Relaxed structures: P63mc CdS(11-20) on Fm-3m Na2Te(110)

3 cells of CdS(11-20) on 4 of Na2Te(110), with [1-100] along [001]; the film is strained by +0.7% and +0.5% in the plane and −0.4% along its normal. The learned potential PET-MAD placed the film on the substrate, for up to three pairs of terminations. DFT then relaxed up to 6 Å on each side of the interface, with the rest of the substrate held and the rest of the film rigid, and the same atoms of each slab alone.

The interface (54 Cd, 64 Na, 54 S and 32 Te atoms), relaxed in r2SCAN+rVV10:
204
Lattice="0 7.2235 0 -20.431 0 0 0 0 50.4" pbc="T T F"
Te -17.867 3.611 6.903
Te -12.759 3.611 6.903
Te -7.651 3.611 6.903
Te -2.543 3.611 6.903
Na -20.422 1.986 6.965
Na -15.314 1.986 6.965
Na -10.206 1.986 6.965
Na -5.098 1.986 6.965
Na -20.422 5.235 6.97
Na -15.314 5.235 6.97
Na -10.206 5.235 6.97
Na -5.099 5.235 6.97
Te -15.325 0.002 9.343
Te -10.217 0.002 9.343
Te -5.109 0.002 9.343
Te -0.001 0.002 9.343
Na -17.876 1.823 9.411
Na -12.768 1.823 9.411
Na -7.66 1.823 9.411
Na -2.553 1.823 9.411
Na -17.878 5.4 9.407
Na -12.771 5.4 9.407
Na -7.663 5.4 9.407
Na -2.555 5.4 9.407
Na -15.323 1.806 11.951
Na -10.216 1.806 11.951
Na -5.108 1.806 11.951
Na 0 1.806 11.951
Te -17.877 3.612 11.951
Te -12.769 3.612 11.951
Te -7.662 3.612 11.951
Te -2.554 3.612 11.951
Na -15.323 5.418 11.951
Na -10.216 5.418 11.951
Na -5.108 5.418 11.951
Na 0 5.418 11.951
Te -15.323 0 14.505
Te -10.216 0 14.505
Te -5.108 0 14.505
Te 0 0 14.505
Na -17.877 1.806 14.505
Na -12.769 1.806 14.505
Na -7.662 1.806 14.505
Na -2.554 1.806 14.505
Na -17.877 5.418 14.505
Na -12.769 5.418 14.505
Na -7.662 5.418 14.505
Na -2.554 5.418 14.505
Na -15.323 1.806 17.059
Na -10.216 1.806 17.059
Na -5.108 1.806 17.059
Na 0 1.806 17.059
Te -17.877 3.612 17.059
Te -12.769 3.612 17.059
Te -7.662 3.612 17.059
Te -2.554 3.612 17.059
Na -15.323 5.418 17.059
Na -10.216 5.418 17.059
Na -5.108 5.418 17.059
Na 0 5.418 17.059
Te -15.323 0 19.613
Te -10.216 0 19.613
Te -5.108 0 19.613
Te 0 0 19.613
Na -17.877 1.806 19.613
Na -12.769 1.806 19.613
Na -7.662 1.806 19.613
Na -2.554 1.806 19.613
Na -17.877 5.418 19.613
Na -12.769 5.418 19.613
Na -7.662 5.418 19.613
Na -2.554 5.418 19.613
Na -15.33 2.083 22.018
Na -5.117 5.132 22.015
Na -0.002 1.938 22.136
Na -10.212 5.277 22.142
Na -5.032 1.583 22.214
Na -10.219 1.683 22.18
Te -7.644 3.338 22.222
Te -2.554 3.537 22.152
Te -12.768 3.687 22.157
Te -17.859 3.882 22.222
Na -0.001 5.542 22.188
Na -15.243 5.633 22.212
Na -12.447 1.742 24.531
Na -2.231 5.476 24.521
Te -15.233 0.588 24.62
Na -17.922 1.988 24.558
Na -7.7 5.223 24.562
Te -5.018 6.629 24.621
Te -0.093 0.293 24.68
Te -10.299 6.931 24.684
Na -7.439 1.352 24.841
Na -17.646 5.857 24.855
Na -3.102 1.926 25.008
Na -13.32 5.291 25.011
S -5.317 2.486 26.774
S -15.545 4.733 26.774
Cd -14.735 2.301 26.867
S -12.19 2.972 26.892
S -1.965 4.247 26.883
Cd -4.512 4.915 26.869
Cd -0.601 2.052 26.952
Cd -10.818 5.16 26.951
S -18.572 2.399 27.093
S -8.362 4.806 27.092
Cd -7.521 2.667 27.841
Cd -17.743 4.535 27.85
Cd -4.321 1.309 28.805
Cd -11.388 1.521 28.761
Cd -1.174 5.691 28.764
Cd -14.54 5.9 28.809
S -1.808 0.949 28.906
S -12.029 6.261 28.908
S -15.363 1.098 29.017
S -5.15 6.114 29.02
Cd -17.878 1.099 29.113
Cd -7.666 6.103 29.112
S -8.825 1.13 29.16
S -19.042 6.079 29.169
Cd -1.045 2.281 30.947
Cd -11.259 4.925 30.945
S -18.91 2.394 31.037
S -5.256 2.411 30.953
S -12.043 2.51 31.034
S -1.831 4.698 31.033
S -15.468 4.795 30.954
S -8.695 4.81 31.038
Cd -14.574 2.408 31.055
Cd -7.801 2.451 31.134
Cd -18.015 4.75 31.137
Cd -4.363 4.798 31.053
Cd -18.077 1.185 33.077
S -15.511 1.193 33.076
Cd -11.267 1.185 33.077
S -8.701 1.193 33.076
Cd -4.457 1.185 33.077
S -1.891 1.193 33.076
S -18.917 6.012 33.076
Cd -14.673 6.02 33.076
S -12.106 6.012 33.076
Cd -7.862 6.02 33.076
S -5.296 6.012 33.076
Cd -1.052 6.02 33.076
S -18.917 2.401 35.142
Cd -14.673 2.408 35.141
S -12.106 2.401 35.142
Cd -7.862 2.408 35.141
S -5.296 2.401 35.142
Cd -1.052 2.408 35.141
Cd -18.077 4.797 35.142
S -15.511 4.804 35.142
Cd -11.267 4.797 35.142
S -8.701 4.804 35.142
Cd -4.457 4.797 35.142
S -1.891 4.804 35.142
Cd -18.077 1.185 37.208
S -15.511 1.193 37.208
Cd -11.267 1.185 37.208
S -8.701 1.193 37.208
Cd -4.457 1.185 37.208
S -1.891 1.193 37.208
S -18.917 6.012 37.207
Cd -14.673 6.02 37.207
S -12.106 6.012 37.207
Cd -7.862 6.02 37.207
S -5.296 6.012 37.207
Cd -1.052 6.02 37.207
Cd -14.627 2.425 39.219
Cd -7.817 2.425 39.219
Cd -1.007 2.425 39.219
Cd -18.03 4.778 39.218
Cd -11.22 4.778 39.218
Cd -4.409 4.778 39.218
S -18.884 2.386 39.292
S -12.074 2.386 39.292
S -5.264 2.386 39.292
S -15.478 4.82 39.292
S -8.667 4.82 39.292
S -1.857 4.82 39.292
S -15.474 1.229 41.304
S -8.664 1.229 41.304
S -1.853 1.229 41.304
S -18.879 5.98 41.298
S -12.069 5.98 41.298
S -5.259 5.98 41.298
Cd -18.044 1.157 41.4
Cd -11.233 1.157 41.4
Cd -4.423 1.157 41.4
Cd -14.639 6.052 41.397
Cd -7.829 6.052 41.397
Cd -1.018 6.052 41.397
Cd -14.323 2.812 42.885
Cd -7.513 2.812 42.885
Cd -0.703 2.812 42.885
Cd -17.728 4.396 42.879
Cd -10.918 4.396 42.879
Cd -4.107 4.396 42.879
S -18.822 2.289 43.497
S -12.012 2.289 43.497
S -5.201 2.289 43.497
S -15.417 4.92 43.496
S -8.607 4.92 43.496
S -1.797 4.92 43.496

The strained slab of P63mc CdS(11-20) alone (54 Cd and 54 S atoms), relaxed in r2SCAN+rVV10:
108
Lattice="0 7.2235 0 -20.431 0 0 0 0 30.24" pbc="T T F"
S -18.826 2.288 6.766
S -12.015 2.289 6.766
S -5.203 2.288 6.766
S -15.419 4.92 6.766
S -8.611 4.919 6.765
S -1.799 4.919 6.765
Cd -14.326 2.813 7.378
Cd -7.515 2.812 7.377
Cd -0.705 2.811 7.377
Cd -17.73 4.395 7.383
Cd -10.92 4.396 7.382
Cd -4.109 4.395 7.384
Cd -18.046 1.157 8.863
Cd -11.236 1.157 8.863
Cd -4.425 1.156 8.863
Cd -14.641 6.052 8.865
Cd -7.83 6.051 8.864
Cd -1.02 6.051 8.864
S -15.476 1.23 8.96
S -8.666 1.228 8.959
S -1.856 1.228 8.96
S -18.882 5.98 8.964
S -12.071 5.98 8.963
S -5.26 5.979 8.965
S -18.886 2.386 10.971
Cd -14.629 2.425 11.042
S -12.076 2.386 10.972
Cd -7.818 2.425 11.042
S -5.264 2.386 10.971
Cd -1.008 2.425 11.041
Cd -18.032 4.778 11.043
S -15.479 4.82 10.97
Cd -11.221 4.778 11.043
S -8.669 4.82 10.97
Cd -4.41 4.778 11.043
S -1.859 4.82 10.97
Cd -18.077 1.185 13.054
S -15.511 1.193 13.054
Cd -11.267 1.185 13.054
S -8.701 1.193 13.054
Cd -4.457 1.185 13.054
S -1.891 1.193 13.054
S -18.917 6.012 13.054
Cd -14.673 6.02 13.054
S -12.106 6.012 13.054
Cd -7.862 6.02 13.054
S -5.296 6.012 13.054
Cd -1.052 6.02 13.054
S -18.917 2.401 15.12
Cd -14.673 2.408 15.119
S -12.106 2.401 15.12
Cd -7.862 2.408 15.119
S -5.296 2.401 15.12
Cd -1.052 2.408 15.119
Cd -18.077 4.797 15.12
S -15.511 4.804 15.12
Cd -11.267 4.797 15.12
S -8.701 4.804 15.12
Cd -4.457 4.797 15.12
S -1.891 4.804 15.12
Cd -18.077 1.185 17.186
S -15.511 1.193 17.185
Cd -11.267 1.185 17.186
S -8.701 1.193 17.185
Cd -4.457 1.185 17.186
S -1.891 1.193 17.185
S -18.917 6.012 17.185
Cd -14.673 6.02 17.185
S -12.106 6.012 17.185
Cd -7.862 6.02 17.185
S -5.296 6.012 17.185
Cd -1.052 6.02 17.185
Cd -14.627 2.425 19.197
Cd -7.817 2.425 19.197
Cd -1.007 2.425 19.197
Cd -18.03 4.778 19.196
Cd -11.22 4.778 19.196
Cd -4.409 4.778 19.196
S -18.884 2.386 19.27
S -12.074 2.386 19.27
S -5.264 2.386 19.27
S -15.478 4.82 19.27
S -8.667 4.82 19.27
S -1.857 4.82 19.27
S -15.474 1.229 21.281
S -8.664 1.229 21.281
S -1.853 1.229 21.281
S -18.879 5.98 21.276
S -12.069 5.98 21.276
S -5.259 5.98 21.276
Cd -18.044 1.157 21.377
Cd -11.233 1.157 21.377
Cd -4.423 1.157 21.377
Cd -14.639 6.052 21.375
Cd -7.829 6.052 21.375
Cd -1.018 6.052 21.375
Cd -14.323 2.812 22.863
Cd -7.513 2.812 22.863
Cd -0.703 2.812 22.863
Cd -17.728 4.396 22.857
Cd -10.918 4.396 22.857
Cd -4.107 4.396 22.857
S -18.822 2.289 23.475
S -12.012 2.289 23.475
S -5.201 2.289 23.475
S -15.417 4.92 23.474
S -8.607 4.92 23.474
S -1.797 4.92 23.474
